Relaxed point defects in TiThSi (I4/mmm)

Each is one defect in a periodic cell, named by the atoms that it adds and removes. Nearby atoms may have rearranged, and its site needn't be the most stable one. Unless it was free, the lattice is the bulk crystal's, which may come from another functional.

One interstitial N atom (NSi20Th20Ti20, net moment 5.5 μB), relaxed in r2SCAN with the lattice free:
61
Lattice="4.1188 -8.2376 0 -8.2376 -4.1188 0 0 0 -15.6715" pbc="T T T"
Si -4.118 -8.24 -13.86
Si 0.001 -8.237 -13.86
Si -4.12 -4.121 -13.86
Si -0.001 -4.118 -13.86
Si 0 -0.001 -13.841
Th -2.059 -10.297 -12.951
Th -6.178 -6.18 -12.951
Th -2.059 -6.179 -12.954
Th 2.059 -6.178 -12.951
Th -2.06 -2.061 -12.951
Th -4.111 -8.249 -10.548
Th 0.01 -8.231 -10.548
Th -4.129 -4.127 -10.548
Th -0.008 -4.109 -10.548
Th 0 -0.001 -10.517
Si -2.059 -6.179 -9.661
Si -2.04 -10.283 -9.641
Si -6.163 -6.198 -9.641
Si 2.044 -6.16 -9.641
Si -2.078 -2.075 -9.641
Ti -4.119 -10.325 -7.836
Ti -2.047 -8.237 -7.836
Ti 2.087 -8.239 -7.836
Ti -4.118 -6.191 -7.836
Ti -0.001 -6.167 -7.836
Ti -6.206 -4.119 -7.836
Ti -2.071 -4.12 -7.836
Ti 2.059 -4.12 -7.836
Ti -4.119 -2.06 -7.836
Ti 0 -2.033 -7.836
N 0 -0.001 -7.836
Si -2.04 -10.283 -6.031
Si -6.163 -6.198 -6.031
Si -2.059 -6.179 -6.012
Si 2.044 -6.16 -6.031
Si -2.078 -2.075 -6.031
Th 0 -0.001 -5.155
Th -4.111 -8.249 -5.124
Th 0.01 -8.231 -5.124
Th -4.129 -4.127 -5.124
Th -0.008 -4.109 -5.124
Th -2.059 -10.297 -2.721
Th -6.178 -6.18 -2.721
Th -2.059 -6.179 -2.719
Th 2.059 -6.178 -2.721
Th -2.06 -2.061 -2.721
Si -4.118 -8.24 -1.813
Si 0.001 -8.237 -1.813
Si -4.12 -4.121 -1.813
Si -0.001 -4.118 -1.813
Si 0 -0.001 -1.832
Ti -4.123 -10.302 -0.001
Ti -2.058 -8.242 -0.001
Ti 2.064 -8.242 -0.001
Ti -4.123 -6.18 -0.001
Ti 0.004 -6.178 -0.001
Ti -6.182 -4.116 -0.001
Ti -2.06 -4.116 -0.001
Ti 2.059 -4.12 -0.001
Ti -4.119 -2.06 -0.001
Ti 0.004 -2.056 -0.001
